Relaxed point defects in SrThV2O8 (I-4m2)

Each is one defect in a periodic cell, named by the atoms that it adds and removes. Nearby atoms may have rearranged, and its site needn't be the most stable one. Unless it was free, the lattice is the bulk crystal's, which may come from another functional.

One O vacancy (O31Sr4Th4V8, charge +2), loosely relaxed in r2SCAN:
47
Lattice="0 7.4139 -6.4837 7.4139 0 -6.4837 -7.4139 0 -6.4837" pbc="T T T"
O 0.389 6.189 -17.314
O -1.396 7.387 -15.134
V 0.147 3.759 -14.631
Th -3.803 7.372 -14.63
Th 3.853 7.382 -14.458
O -3.537 5.109 -13.989
O 0.101 2.481 -13.477
O 0.181 5.051 -13.489
V -3.544 3.71 -12.968
O -4.883 7.34 -12.472
O 2.49 7.38 -12.524
O 5.064 7.357 -12.383
O -2.186 3.73 -11.916
O 2.482 3.666 -11.945
Th 0.15 3.772 -11.386
V 3.722 7.363 -11.312
O 0.09 1.387 -10.788
O -0.022 6.106 -10.843
V -4.929 7.301 -10.768
O -3.721 1.23 -10.184
O 3.362 1.185 -10.164
O 3.676 6.086 -10.179
O -4.022 6.066 -10.116
V -0.062 0.051 -9.728
Sr -3.549 3.645 -9.721
Sr 3.856 3.642 -9.729
O -5.987 3.693 -9.288
O -1.133 3.738 -9.279
O 1.422 3.78 -9.281
O 6.291 3.821 -9.305
O 1.422 0.079 -8.839
V 0.143 3.749 -8.136
O -3.539 2.224 -7.489
O 3.895 2.307 -7.508
O -3.536 5.033 -7.508
O 0.154 2.446 -7.004
O 0.12 5.022 -6.97
Sr 0.103 0.045 -6.515
V -3.551 3.64 -6.48
O 2.488 3.693 -5.466
O -2.188 3.654 -5.433
Th 0.158 3.724 -4.911
O -0.008 1.39 -4.348
V -0.009 0.035 -3.303
O 1.367 0.021 -2.253
O -1.378 0.032 -2.247
Sr 0.007 0.055 -0.088

One O vacancy (O31Sr4Th4V8, charge +1, atomic moments summing to 0.9 μB), loosely relaxed in r2SCAN:
47
Lattice="0 7.4139 -6.4837 7.4139 0 -6.4837 -7.4139 0 -6.4837" pbc="T T T"
O 0.354 6.177 -17.327
O -1.374 7.355 -15.129
V 0.136 3.778 -14.625
Th -3.794 7.343 -14.644
Th 3.839 7.318 -14.525
O -3.521 5.071 -14.004
O 0.055 2.497 -13.481
O 0.216 5.064 -13.479
V -3.543 3.695 -12.956
O -4.867 7.299 -12.576
O 2.494 7.37 -12.533
O 5.083 7.303 -12.395
O 2.472 3.59 -11.934
O -2.188 3.741 -11.897
Th 0.139 3.784 -11.383
V 3.739 7.347 -11.337
O -0.048 6.121 -10.862
O -0.034 1.436 -10.793
V -4.89 7.357 -10.819
O -3.684 1.222 -10.211
O 3.667 6.066 -10.2
O 3.42 1.209 -10.117
O -4 6.077 -9.954
V -0.051 0.07 -9.758
Sr 3.852 3.617 -9.706
Sr -3.569 3.678 -9.708
O -6.002 3.658 -9.276
O -1.145 3.765 -9.271
O 1.412 3.82 -9.281
O 6.283 3.879 -9.295
O 1.396 0.118 -8.82
V 0.132 3.775 -8.136
O -3.501 2.195 -7.498
O 3.908 2.301 -7.479
O -3.523 4.971 -7.452
O 0.151 2.475 -7.007
O 0.094 5.046 -6.974
Sr 0.114 0.069 -6.536
V -3.543 3.581 -6.454
O 2.475 3.693 -5.462
O -2.183 3.603 -5.398
Th 0.154 3.757 -4.902
O -0.022 1.416 -4.359
V -0.011 0.053 -3.32
O 1.374 0.034 -2.293
O -1.348 0.057 -2.236
Sr 0.03 0.077 -0.093

One Sr vacancy (O32Sr3Th4V8, charge -1, atomic moments summing to 0.8 μB), loosely relaxed in r2SCAN:
47
Lattice="0 7.4139 -6.4837 7.4139 0 -6.4837 -7.4139 0 -6.4837" pbc="T T T"
O -0.001 5.977 -17.172
V 0.001 7.41 -16.234
O 1.372 7.408 -15.182
V -0.001 3.696 -14.602
Th -3.734 7.411 -14.555
Th 3.736 7.411 -14.556
O -3.701 5.075 -14.011
O 3.697 5.074 -14.011
O 0.005 2.44 -13.472
O -0.005 4.992 -13.462
Sr 0.001 7.41 -12.974
O -2.417 7.404 -12.48
O 4.974 7.403 -12.474
O -2.338 3.711 -11.936
O 2.337 3.713 -11.935
Th -0.002 3.67 -11.387
V -3.715 7.411 -11.341
V 3.717 7.412 -11.343
O 0.006 6.037 -10.765
O 0.004 1.429 -10.691
O -3.688 1.286 -10.19
O 3.7 1.286 -10.189
O -3.724 6.123 -10.19
O 3.716 6.124 -10.19
Sr -3.708 3.705 -9.731
Sr 3.706 3.705 -9.731
V 0.001 7.411 -9.715
O -6.127 3.691 -9.27
O -1.288 3.713 -9.272
O 1.287 3.717 -9.271
O 6.126 3.689 -9.273
O -1.428 7.411 -8.769
O -1.37 0.002 -8.698
V -0.001 3.71 -8.118
O -3.697 2.335 -7.526
O 3.702 2.335 -7.527
O 0.003 2.415 -6.978
O -0.009 4.967 -6.989
V -3.708 3.705 -6.489
V 3.706 3.705 -6.49
O -4.971 0.005 -5.989
O 2.42 0.006 -5.997
O -2.338 3.698 -5.451
O 2.337 3.7 -5.452
Th 0 3.737 -4.903
O -0.004 1.37 -4.283
O 1.431 0.001 -2.285

One Th vacancy (O32Sr4Th3V8, charge -4), relaxed in r2SCAN:
47
Lattice="0 7.4139 -6.4837 7.4139 0 -6.4837 -7.4139 0 -6.4837" pbc="T T T"
O 0.002 6.016 -17.199
V -0.002 7.363 -16.117
V 0 3.703 -14.643
O -3.701 5.131 -14.082
O 3.692 5.133 -14.082
O -0.005 2.304 -13.729
O 0.007 5.116 -13.75
Sr 0.001 0.068 -12.873
Sr 0 7.342 -12.872
O -4.996 7.404 -12.467
O 4.994 7.4 -12.468
O -2.459 3.711 -12.047
O 2.464 3.707 -12.048
O -0.006 1.242 -10.648
O -0.002 6.163 -10.647
O -3.718 1.288 -10.229
O 3.721 1.29 -10.23
O -3.722 6.125 -10.229
O 3.721 6.126 -10.228
Sr -3.638 3.708 -9.822
Sr 3.634 3.706 -9.821
O -6.105 3.693 -9.34
O 6.105 3.704 -9.34
O 1.396 3.706 -8.968
O -1.416 3.707 -8.937
O -1.425 0.009 -8.611
O 1.423 0.015 -8.614
O -1.424 7.403 -8.614
O 1.422 7.404 -8.615
Th -3.711 0 -8.103
Th 3.705 0.001 -8.109
V 0 3.705 -8.049
O -3.715 2.283 -7.596
O 3.714 2.284 -7.597
O 0.007 2.397 -6.867
O 0.007 5.013 -6.866
V -3.657 3.709 -6.579
V 3.66 3.708 -6.576
O -2.42 0.009 -5.983
O 2.42 0.013 -5.984
O -2.311 3.71 -5.494
O 2.316 3.708 -5.49
V -3.708 0 -4.863
V 3.707 -0.001 -4.864
Th 0.002 3.704 -4.859
O -0.004 1.389 -4.237
V -0.001 0.045 -3.152

One Th vacancy (O32Sr4Th3V8, charge -3, atomic moments summing to 0.8 μB), loosely relaxed in r2SCAN:
47
Lattice="0 7.4139 -6.4837 7.4139 0 -6.4837 -7.4139 0 -6.4837" pbc="T T T"
O 0.004 5.989 -17.205
V -0.001 7.343 -16.12
O -1.411 7.384 -15.086
O 1.41 7.387 -15.087
V 0 3.704 -14.623
O -3.741 5.117 -14.092
O 3.733 5.117 -14.092
O -0.009 2.32 -13.667
O 0.009 5.097 -13.681
Sr -0.001 0.043 -12.859
Sr 0 7.368 -12.859
O -4.993 7.404 -12.473
O 4.995 7.401 -12.47
O -2.476 3.712 -12.053
O 2.477 3.705 -12.053
V -3.708 7.413 -11.348
V 3.707 7.413 -11.348
O -0.002 1.23 -10.64
O -0.001 6.179 -10.64
O -3.718 1.288 -10.227
O 3.72 1.286 -10.224
O -3.721 6.127 -10.224
O 3.719 6.125 -10.226
Sr -3.667 3.706 -9.834
Sr 3.664 3.707 -9.834
O -6.111 3.695 -9.294
O 6.11 3.708 -9.294
O -1.394 3.701 -9.009
O 1.381 3.711 -9.027
Th -3.708 0 -8.111
Th 3.706 0 -8.1
V 0 3.705 -8.066
O -3.674 2.296 -7.608
O 3.676 2.298 -7.607
O 0.007 2.401 -6.915
O 0.001 5.009 -6.915
V -3.637 3.707 -6.575
V 3.637 3.708 -6.574
O -2.422 0.008 -5.989
O 2.419 0.011 -5.986
O -2.283 3.707 -5.489
O 2.285 3.71 -5.487
Th 0 3.705 -4.86
O -0.005 1.421 -4.241
V -0.001 0.068 -3.154
O -1.411 0.029 -2.119
O 1.409 0.031 -2.121

One V vacancy (O32Sr4Th4V7, charge -5), relaxed in r2SCAN:
47
Lattice="0 7.4139 -6.4837 7.4139 0 -6.4837 -7.4139 0 -6.4837" pbc="T T T"
O -0.002 5.72 -17.456
V -0.001 3.686 -14.626
O -3.73 5.055 -14.016
O 3.73 5.055 -14.017
O 0 2.353 -13.595
O -0.002 4.963 -13.484
Sr 0 7.413 -13.283
Sr 0 0 -12.655
O -2.355 7.411 -12.342
O 2.354 7.412 -12.343
O -2.36 3.73 -11.923
O 2.36 3.733 -11.923
Th 0 3.647 -11.356
V -3.689 7.413 -11.312
V 3.687 7.413 -11.311
O 0.006 1.693 -10.973
O 0 6.044 -10.767
O -3.759 1.324 -10.226
O 3.757 1.324 -10.227
O -3.659 6.089 -10.225
O 3.656 6.089 -10.225
Sr -3.707 3.706 -9.727
Sr 3.706 3.706 -9.727
O -6.09 3.656 -9.229
O 6.089 3.656 -9.229
O -1.324 3.752 -9.229
O 1.324 3.756 -9.227
O -1.694 0 -8.481
O 1.694 0.003 -8.481
Th -3.648 0 -8.098
Th 3.647 0.001 -8.098
V -0.001 3.724 -8.142
O -3.729 2.36 -7.53
O 3.73 2.36 -7.531
O -0.003 5.059 -7.112
O 0.002 2.448 -6.999
V -3.707 3.708 -6.486
V 3.707 3.708 -6.486
O -4.964 0 -5.972
O 4.964 -0.001 -5.969
O -2.36 3.685 -5.439
O 2.36 3.687 -5.439
Th -0.001 3.766 -4.872
O -0.001 1.368 -4.285
V -0.001 0 -3.244
O -1.368 0.001 -2.203
O 1.367 0.001 -2.204

One V vacancy (O32Sr4Th4V7, charge -4, atomic moments summing to 1 μB), loosely relaxed in r2SCAN:
47
Lattice="0 7.4139 -6.4837 7.4139 0 -6.4837 -7.4139 0 -6.4837" pbc="T T T"
O 0.061 5.749 -17.426
O 1.667 7.353 -14.992
V 0 3.699 -14.621
Th 3.638 7.41 -14.589
O -3.721 5.061 -14.017
O 3.726 5.058 -14.013
O 0.001 2.374 -13.57
O -0.007 4.965 -13.461
Sr 0 0 -12.712
O 4.965 7.407 -12.476
O -2.376 7.41 -12.367
O -2.356 3.725 -11.926
O 2.354 3.723 -11.923
Th -0.004 3.636 -11.348
V -3.701 7.412 -11.317
V 3.699 7.413 -11.316
O -0.057 1.665 -10.944
O -0.001 6.042 -10.771
O -3.756 1.318 -10.226
O 3.742 1.315 -10.222
O -3.662 6.094 -10.225
O 3.672 6.097 -10.22
Sr -3.707 3.706 -9.727
Sr 3.707 3.706 -9.727
O -6.096 3.659 -9.228
O -1.319 3.75 -9.229
O 1.315 3.741 -9.233
O 6.098 3.671 -9.234
O -1.37 7.413 -8.685
O -1.668 0.063 -8.507
Th -3.639 0.004 -8.104
V -0.001 3.713 -8.137
O -3.725 2.356 -7.528
O 3.721 2.353 -7.531
O -0.004 5.038 -7.086
O 0.007 2.448 -6.976
Sr -0.001 -0.001 -6.743
V -3.707 3.708 -6.484
V 3.707 3.708 -6.488
O -4.966 0.005 -5.994
O 2.374 -0.001 -5.884
O -2.353 3.693 -5.439
O 2.356 3.691 -5.443
Th 0.003 3.777 -4.864
O 0.001 1.372 -4.289
V 0 0 -3.246
O 1.37 0.002 -2.202

One interstitial O atom (O33Sr4Th4V8, charge -2), loosely relaxed in r2SCAN:
49
Lattice="0 7.4139 -6.4837 7.4139 0 -6.4837 -7.4139 0 -6.4837" pbc="T T T"
O 0.188 6.009 -17.303
V 0.134 7.333 -16.202
O -1.273 7.318 -15.176
O 1.509 7.372 -15.183
V -0.4 3.309 -14.585
O -3.755 5.211 -13.969
O 3.664 5.219 -13.993
O -0.408 4.71 -13.508
O 0.327 2.348 -13.182
V 3.625 3.844 -12.973
Sr 0.12 7.251 -13.032
Sr -7.3 7.367 -12.998
V -3.883 3.843 -12.907
O -2.508 3.655 -11.906
O 2.3 3.9 -11.873
O -5.196 3.96 -11.793
Th -0.052 3.604 -11.409
O 0.251 5.929 -10.901
O 0.072 1.308 -10.704
O 3.783 1.421 -10.259
O -3.607 1.387 -10.18
O -3.545 6.25 -10.222
O 3.752 6.232 -10.207
V 0.131 7.242 -9.787
Sr -3.873 3.832 -9.662
Sr 3.658 3.825 -9.694
O 6.056 4.038 -9.503
O -6.416 3.297 -9.182
O -1.39 3.627 -9.243
O 1.195 3.648 -9.236
O -1.206 6.94 -8.768
O 1.498 7.372 -8.726
Th -3.604 0.107 -8.103
Th 4.069 0.364 -8.105
O 5.712 2.001 -8.107
V -0.095 3.615 -8.105
O -3.805 2.439 -7.517
O 3.236 2.506 -7.442
O -0.081 2.32 -6.967
O -0.065 4.904 -6.972
O -4.893 0.048 -6.004
O -2.323 0.105 -6.03
O 5.124 0.081 -5.952
O 2.539 0.165 -5.99
O -2.401 3.783 -5.502
V -3.605 0.095 -4.876
V 3.798 0.106 -4.852
Th -0.105 3.658 -4.804
O -0.06 1.202 -4.305

One interstitial O atom (O33Sr4Th4V8, charge -1, atomic moments summing to 0.8 μB), loosely relaxed in r2SCAN:
49
Lattice="0 7.4139 -6.4837 7.4139 0 -6.4837 -7.4139 0 -6.4837" pbc="T T T"
O 0.128 6.011 -17.28
V 0.099 7.344 -16.194
O -1.296 7.345 -15.171
O 1.484 7.362 -15.162
V -0.217 3.492 -14.587
O -3.76 5.164 -13.993
O 3.65 5.195 -14.016
O -0.242 4.83 -13.476
O 0.271 2.363 -13.237
V 3.633 3.81 -12.983
Sr 0.082 7.294 -12.992
Sr -7.327 7.355 -12.971
O -2.457 3.664 -11.933
O 2.301 3.839 -11.896
Th -0.053 3.627 -11.372
O 0.155 5.953 -10.834
O 0.061 1.311 -10.712
O -3.652 1.359 -10.189
O 3.813 1.368 -10.202
O -3.628 6.208 -10.223
O 3.778 6.212 -10.217
Sr -3.829 3.793 -9.701
Sr 3.646 3.797 -9.722
V 0.072 7.286 -9.745
O 6.068 3.977 -9.455
O -6.294 3.467 -9.217
O -1.369 3.638 -9.248
O 1.206 3.649 -9.239
O -1.286 7.06 -8.725
O 1.452 7.365 -8.701
Th -3.636 0.074 -8.102
Th 3.858 0.155 -8.107
O 5.896 2.188 -8.105
V -0.081 3.628 -8.105
O -3.778 2.415 -7.522
O 3.352 2.424 -7.484
O -0.071 2.34 -6.961
O -0.06 4.915 -6.971
V 3.577 3.783 -6.465
O -4.913 0.074 -5.992
O -2.352 0.059 -6.019
O 2.499 0.083 -5.988
O 5.07 0.11 -6.009
O -2.399 3.775 -5.498
O 2.244 3.865 -5.376
V -3.625 0.076 -4.863
V 3.78 0.085 -4.862
Th -0.083 3.657 -4.837
O -0.046 1.253 -4.278

One interstitial Sr atom (O32Sr5Th4V8, charge +2), loosely relaxed in r2SCAN:
49
Lattice="0 7.4139 -6.4837 7.4139 0 -6.4837 -7.4139 0 -6.4837" pbc="T T T"
O -0.123 6.069 -17.25
V 0.282 3.99 -14.587
Th 3.381 7.092 -14.592
Th -3.717 7.407 -14.585
O 3.719 4.955 -13.998
O -3.819 5.12 -14.044
O 0.221 2.565 -13.587
O 0.271 5.156 -13.366
Sr -7.297 7.315 -12.916
O 2.382 7.287 -12.464
O -2.42 7.313 -12.435
O -2.325 3.581 -12.173
O 2.359 3.589 -11.928
Th 0.021 3.712 -11.347
O -0.092 1.386 -10.824
O 0.088 6 -10.835
O -3.815 1.291 -10.256
O 3.889 6.174 -10.298
O -3.835 6.092 -10.231
O 3.905 1.235 -10.013
V -0.123 0.041 -9.752
Sr -3.608 3.654 -9.774
Sr 3.604 3.828 -9.778
V 0.047 7.273 -9.702
O -1.257 3.715 -9.271
O 1.262 3.717 -9.271
O -5.968 3.98 -9.328
O 6.272 3.933 -9.108
O 1.242 0.013 -8.694
O -1.444 0.077 -8.673
O -1.309 7.073 -8.672
O 1.411 7.304 -8.649
Sr 5.602 1.898 -8.111
V 0.002 3.71 -8.102
O -3.633 2.268 -7.537
O 3.366 2.399 -7.536
O 0.012 2.449 -6.935
O 0.006 4.973 -6.938
V -3.668 3.589 -6.457
V 3.564 3.756 -6.507
Sr -0.059 0.101 -6.434
O 4.934 0.205 -6.198
O -4.952 0.183 -5.911
O -2.324 3.618 -5.385
O 2.291 3.798 -5.374
V 3.736 0.047 -4.925
Th 0.005 3.731 -4.866
V -3.665 0.034 -4.799
O -0.13 1.386 -4.034

One interstitial Th atom (O32Sr4Th5V8, charge +4), loosely relaxed in r2SCAN:
49
Lattice="0 7.4139 -6.4837 7.4139 0 -6.4837 -7.4139 0 -6.4837" pbc="T T T"
O -0.164 6.036 -17.222
V 0.304 4.011 -14.588
Th 3.223 6.934 -14.589
O -3.892 5.188 -14.039
O 0.151 2.511 -13.664
O 0.356 5.148 -13.364
Sr -7.169 7.241 -12.875
O 2.398 7.245 -12.437
O -2.397 7.251 -12.414
O -2.307 3.565 -12.315
O 2.326 3.545 -11.954
Th 0.013 3.684 -11.313
O -0.158 1.361 -10.866
O 0.076 5.992 -10.828
O 4.044 6.244 -10.361
O -3.874 1.316 -10.278
O -3.884 6.108 -10.256
O 4.071 1.226 -9.905
V -0.177 0.039 -9.768
Sr -3.612 3.65 -9.788
Sr 3.53 3.961 -9.818
V 0.111 7.239 -9.679
O -1.273 3.688 -9.295
O 1.232 3.675 -9.265
O -5.975 4.059 -9.33
O 6.217 3.868 -9.028
O 1.188 0.06 -8.708
O 1.474 7.226 -8.655
O -1.448 0.097 -8.643
O -1.233 7.11 -8.578
Th -3.68 0.034 -8.104
Th 5.559 1.85 -8.119
V -0.033 3.673 -8.103
O -3.611 2.263 -7.564
O 3.413 2.48 -7.634
O -3.653 4.901 -7.499
O -0.017 2.434 -6.909
O -0.031 4.94 -6.943
V 3.536 3.823 -6.532
Sr -0.064 0.096 -6.421
V -3.67 3.536 -6.439
O 4.928 0.374 -6.311
O -4.885 0.335 -5.853
O 2.285 3.784 -5.386
O -2.347 3.556 -5.341
V 3.779 0.11 -4.954
Th -0.022 3.723 -4.896
V -3.606 0.074 -4.774
O -0.158 1.403 -3.879

One interstitial Th atom (O32Sr4Th5V8, charge +3, atomic moments summing to 0.9 μB), loosely relaxed in r2SCAN:
49
Lattice="0 7.4139 -6.4837 7.4139 0 -6.4837 -7.4139 0 -6.4837" pbc="T T T"
O -0.149 6.042 -17.213
V 0.33 4.035 -14.588
Th 3.307 7.021 -14.587
O -3.882 5.18 -14.062
O 3.705 4.939 -14.017
O 0.1 2.472 -13.547
O 0.241 5.121 -13.275
Sr -7.186 7.255 -12.853
O -2.387 7.274 -12.424
O 2.423 7.27 -12.442
O -2.343 3.569 -12.291
O 2.333 3.559 -11.964
Th 0.006 3.67 -11.352
O -0.123 1.348 -10.813
O 0.077 5.981 -10.787
O -3.851 1.326 -10.268
O 4.03 6.243 -10.341
O -3.859 6.135 -10.25
O 4.072 1.26 -9.951
Sr -3.637 3.678 -9.809
Sr 3.546 3.943 -9.84
V -0.146 0.023 -9.733
V 0.096 7.229 -9.653
O -6.001 3.945 -9.419
O -1.286 3.685 -9.286
O 1.234 3.672 -9.264
O 6.18 3.813 -9.148
O 1.225 0.005 -8.675
O -1.434 0.078 -8.623
O -1.265 7.124 -8.564
O 1.466 7.237 -8.632
Th -3.675 0.039 -8.104
Th 5.632 1.925 -8.114
V -0.035 3.671 -8.104
O -3.628 2.279 -7.585
O 3.424 2.448 -7.645
O -0.022 2.421 -6.92
O -0.034 4.942 -6.946
V 3.526 3.81 -6.556
V -3.687 3.568 -6.476
Sr -0.036 0.07 -6.401
O 4.961 0.37 -6.262
O -4.883 0.325 -5.871
O -2.36 3.593 -5.397
O 2.274 3.788 -5.426
V 3.793 0.114 -4.941
Th -0.036 3.716 -4.858
V -3.599 0.089 -4.785
O -0.153 1.366 -3.908

One interstitial V atom (O32Sr4Th4V9, charge +5), loosely relaxed in r2SCAN:
49
Lattice="0 7.4139 -6.4837 7.4139 0 -6.4837 -7.4139 0 -6.4837" pbc="T T T"
O 0.095 6.036 -17.368
O 1.486 7.168 -15.571
Th -3.734 7.403 -14.677
V 0.068 3.88 -14.628
O 3.738 5.04 -14.012
O -3.658 5.117 -13.992
O 0.216 2.556 -13.609
O -0.257 5.065 -13.49
V 3.573 3.681 -12.979
V -3.789 3.829 -12.912
O 2.471 7.292 -12.542
O -2.428 3.754 -11.925
O 2.245 3.819 -11.928
O -5.137 7.124 -11.9
O -5.19 4.355 -11.708
Th 0 3.815 -11.366
V 3.708 7.357 -11.346
O -0.066 1.43 -10.825
O -0.024 6.094 -10.808
V -5.534 5.655 -10.515
O -3.815 1.228 -10.219
O 3.814 6.107 -10.187
O 3.876 1.257 -10.115
O -3.751 6.019 -10.121
V -0.075 0.096 -9.817
Sr 3.706 3.705 -9.683
Sr -3.503 3.496 -9.611
O -1.207 3.718 -9.319
O 6.255 3.708 -9.309
O 1.321 3.833 -9.295
O -5.953 4.425 -9.305
O -1.342 0.098 -8.718
O 1.395 7.354 -8.661
V 0.055 3.748 -8.167
Th 3.835 0.007 -7.954
O -3.933 2.264 -7.485
O 3.494 2.413 -7.348
O 0.072 2.403 -7.067
O -0.085 4.962 -6.958
Sr 0.039 0.015 -6.495
O -2.484 0.114 -6.053
O 5.034 0.037 -5.959
O -2.481 3.553 -5.431
Th -0.32 3.504 -5.065
V -3.565 0.034 -4.772
O 0.1 1.385 -4.3
V 0.044 0.007 -3.253
O -1.354 0.019 -2.24
Sr 0.007 0.073 -0.098

One interstitial V atom (O32Sr4Th4V9, charge +4, atomic moments summing to 0.9 μB), loosely relaxed in r2SCAN:
49
Lattice="0 7.4139 -6.4837 7.4139 0 -6.4837 -7.4139 0 -6.4837" pbc="T T T"
O -0.001 6.052 -17.377
O 1.475 7.145 -15.546
Th -3.735 7.393 -14.662
V 0.05 3.859 -14.638
O -3.682 5.129 -13.981
O 3.743 5.055 -14.013
O 0.215 2.545 -13.595
O -0.246 5.062 -13.502
V 3.614 3.695 -12.975
V -3.808 3.833 -12.882
O 2.462 7.292 -12.536
O -2.4 3.733 -11.938
O 2.27 3.809 -11.932
O -5.14 7.108 -11.883
O -5.164 4.236 -11.712
Th -0.006 3.811 -11.38
V 3.705 7.361 -11.347
O -0.066 1.423 -10.818
O -0.028 6.098 -10.807
V -5.551 5.724 -10.417
O -3.811 1.225 -10.213
O 3.811 6.106 -10.193
O 3.854 1.266 -10.118
O -3.669 6.043 -10.127
V -0.103 0.076 -9.825
Sr 3.716 3.708 -9.677
Sr -3.537 3.52 -9.646
O -1.218 3.698 -9.326
O 6.231 3.671 -9.304
O 1.314 3.823 -9.317
O -6.003 4.368 -9.324
O -1.364 0.092 -8.714
O 1.394 7.365 -8.663
V 0.051 3.741 -8.182
Th 3.829 0.034 -7.969
O -3.894 2.277 -7.486
O 3.469 2.413 -7.343
O 0.084 2.41 -7.066
O -0.077 4.978 -7
Sr 0.028 0.022 -6.495
O -2.483 0.106 -6.061
O 5.027 0.054 -5.966
O -2.425 3.591 -5.442
Th -0.221 3.56 -5.059
V -3.562 0.02 -4.766
O 0.104 1.393 -4.302
V 0.043 0.019 -3.256
O -1.346 0.048 -2.233
Sr 0.011 0.062 -0.087

O in place of one Sr atom (O33Sr3Th4V8, charge +2), loosely relaxed in r2SCAN:
48
Lattice="0 7.4139 -6.4837 7.4139 0 -6.4837 -7.4139 0 -6.4837" pbc="T T T"
O -0.259 5.948 -17.178
V -0.156 7.369 -16.244
O 1.235 7.379 -15.182
O -1.453 7.397 -15.123
V 0.023 3.673 -14.612
O -3.666 5.099 -14.025
O 3.681 5.169 -13.972
O 0.076 2.368 -13.488
O -0.002 4.925 -13.423
V -3.68 3.726 -12.98
V 3.689 3.754 -12.965
Sr -0.016 7.359 -12.903
O 5.237 7.353 -12.788
O -4.989 7.377 -12.439
O -2.324 3.704 -11.929
O 2.332 3.748 -11.918
Th -0.005 3.582 -11.359
O -0.255 1.317 -10.775
O -0.088 6.023 -10.617
O 3.856 6.194 -10.278
O -3.623 1.324 -10.225
O 3.622 1.317 -10.174
O -3.652 6.183 -10.145
Sr 3.704 3.742 -9.73
Sr -3.701 3.773 -9.725
V 0.069 7.386 -9.627
O -1.291 3.595 -9.266
O 1.28 3.637 -9.27
O -6.127 3.744 -9.281
O 6.125 3.625 -9.232
O 1.495 7.354 -8.791
Th 3.408 0.045 -8.207
V -0.006 3.634 -8.123
Th -3.713 0.037 -7.982
O 3.736 2.316 -7.499
O -3.739 2.387 -7.528
O -0.068 4.941 -7.038
O 6.4 0.215 -6.944
O 0.042 2.377 -6.932
O -2.426 0.088 -5.97
O 2.588 0.055 -5.897
O -2.339 3.727 -5.463
O 2.352 3.747 -5.469
Th 0.022 3.746 -4.922
V -3.723 0.031 -4.848
V 3.911 0.078 -4.83
O 0.001 1.305 -4.174
O -1.359 0.088 -1.816

O in place of one Sr atom (O33Sr3Th4V8, charge +1, atomic moments summing to 0.9 μB), loosely relaxed in r2SCAN:
48
Lattice="0 7.4139 -6.4837 7.4139 0 -6.4837 -7.4139 0 -6.4837" pbc="T T T"
O -0.23 6.013 -17.222
V -0.152 7.406 -16.264
O 1.245 7.411 -15.19
O -1.456 7.412 -15.138
Th 3.409 7.412 -14.694
V 0.001 3.709 -14.602
O -3.69 5.058 -14.01
O 3.65 5.142 -13.989
O 0.07 2.397 -13.505
O -0.036 4.964 -13.402
V 3.685 3.739 -12.97
Sr -0.008 7.402 -12.916
O 5.241 7.257 -12.782
O -4.98 7.386 -12.441
O -2.349 3.657 -11.931
O 2.331 3.728 -11.917
Th -0.007 3.595 -11.366
O -0.249 1.355 -10.782
O -0.044 6.072 -10.622
O 3.832 6.163 -10.255
O -3.586 1.294 -10.237
O 3.665 1.28 -10.172
O -3.68 6.149 -10.163
Sr -3.713 3.737 -9.719
Sr 3.701 3.698 -9.723
O 1.274 3.619 -9.279
O -1.292 3.714 -9.263
O -6.144 3.796 -9.283
O 6.117 3.643 -9.238
O 1.534 7.408 -8.803
V -0.006 3.685 -8.115
Th -3.688 0.004 -7.97
O 3.702 2.263 -7.496
O -3.719 2.356 -7.522
O 0.021 4.994 -7.036
O 6.387 0.165 -6.928
O -0.023 2.426 -6.917
V 3.703 3.674 -6.489
O -2.406 0.034 -5.972
O 2.594 0.027 -5.887
O -2.357 3.755 -5.455
O 2.339 3.696 -5.448
V -3.711 0.005 -4.858
Th -0.005 3.803 -4.916
V 3.921 0.032 -4.823
O 0.002 1.338 -4.168
V 0.092 0.009 -3.142
O -1.347 0.077 -1.799

O in place of one Sr atom (O33Sr3Th4V8, charge -1, atomic moments summing to 0.9 μB), loosely relaxed in r2SCAN:
48
Lattice="0 7.4139 -6.4837 7.4139 0 -6.4837 -7.4139 0 -6.4837" pbc="T T T"
O -0.056 5.981 -17.192
V -0.018 7.4 -16.245
O -1.379 7.387 -15.166
O 1.354 7.351 -15.184
V 0.02 3.557 -14.64
Th -3.764 7.36 -14.561
Th 3.75 7.364 -14.564
O -3.651 5.02 -13.998
O 3.653 5.023 -13.985
O 0.788 1.949 -13.801
O 0.018 4.78 -13.476
O -0.5 2.097 -13.394
Sr -0.005 7.359 -12.987
V 3.671 3.662 -12.943
O -4.986 7.316 -12.454
O -2.434 7.4 -12.481
O 2.424 7.389 -12.481
O 4.978 7.353 -12.454
O 2.283 3.64 -11.914
O -2.315 3.654 -11.901
V -3.727 7.371 -11.332
V 3.717 7.374 -11.332
Th -0.019 3.684 -11.195
O -0.046 5.995 -10.786
O 0.009 1.456 -10.663
O 3.645 1.249 -10.186
O -3.673 1.25 -10.182
O -3.69 6.081 -10.18
O 3.708 6.079 -10.183
Sr -3.714 3.665 -9.713
Sr 3.684 3.66 -9.711
V -0.026 7.386 -9.717
O -6.143 3.757 -9.297
O 6.132 3.596 -9.226
O -1.306 3.738 -9.202
O 1.272 3.756 -9.195
O 1.399 7.369 -8.774
V -0.02 3.721 -8.047
O -3.742 2.304 -7.509
O 3.728 2.301 -7.51
O -0.028 4.993 -6.953
O -0.007 2.425 -6.922
V 3.731 3.663 -6.467
O 2.348 3.682 -5.451
O -2.369 3.676 -5.426
Th -0.008 3.782 -4.886
O 0.002 1.359 -4.265
O -1.421 0.03 -2.261
